Relaxed point defects in ScHf3N4 (Pm-3m)

Each is one defect in a periodic cell, named by the atoms that it adds and removes. Nearby atoms may have rearranged, and its site needn't be the most stable one. Unless it was free, the lattice is the bulk crystal's, which may come from another functional.

One interstitial S atom (Hf24N32SSc8), relaxed in r2SCAN with the lattice free:
65
Lattice="9.1059 0.0022 0.0022 0.0022 9.1368 0.0022 0.0022 0.0022 9.1368" pbc="T T T"
Hf 2.288 4.525 2.033
N 2.313 2.224 2.221
N 0.009 4.531 2.242
N 4.612 4.52 2.21
Hf 6.857 4.539 2.241
Hf 0.01 6.829 2.225
N 6.842 6.833 2.242
N 0.01 9.122 2.23
Hf 2.301 9.114 2.241
Hf 6.844 9.117 2.208
Hf 0.05 2.254 2.251
Hf 4.563 2.264 2.261
N 6.861 2.263 2.26
N 2.297 6.835 2.276
Hf 4.58 6.797 2.265
N 4.575 9.097 2.254
N 8.941 7.029 4.316
S 2.465 4.393 4.39
Hf 2.288 2.036 4.522
N 0.009 2.245 4.528
N 4.612 2.213 4.517
Hf 6.857 2.244 4.536
N 6.906 4.532 4.529
Hf 6.85 6.84 4.519
N 4.569 6.855 4.537
N 2.307 9.051 4.547
Sc 4.602 9.1 4.541
N 6.841 9.121 4.529
Sc 9.096 9.112 4.524
Sc 4.782 4.553 4.55
Sc 9.065 4.568 4.565
Hf 2.287 6.92 4.558
N 1.132 5.721 5.718
Hf 0.01 2.228 6.826
N 6.842 2.245 6.83
N 2.297 2.279 6.832
Hf 4.58 2.268 6.794
Hf 6.85 4.522 6.837
Hf 4.618 6.824 6.822
N 6.881 6.834 6.831
N 0.025 9.094 6.839
Hf 2.321 9.128 6.846
N 4.597 9.126 6.842
N 4.569 4.54 6.852
Hf 2.287 4.561 6.917
Hf 9.107 6.866 6.863
Hf 6.847 9.124 6.861
N 8.941 4.319 7.026
N 2.525 7.028 7.026
N 2.307 4.55 9.048
N 0.01 2.233 9.119
Hf 2.301 2.244 9.111
Hf 6.844 2.211 9.114
N 4.575 2.257 9.094
Sc 4.602 4.543 9.097
N 6.841 4.532 9.118
Sc 9.096 4.527 9.11
N 0.025 6.842 9.091
Hf 2.321 6.849 9.125
N 4.597 6.845 9.124
Hf 6.847 6.864 9.121
Sc 0.014 9.114 9.111
N 2.317 9.119 9.116
Sc 4.598 9.118 9.115
N 6.856 9.103 9.1
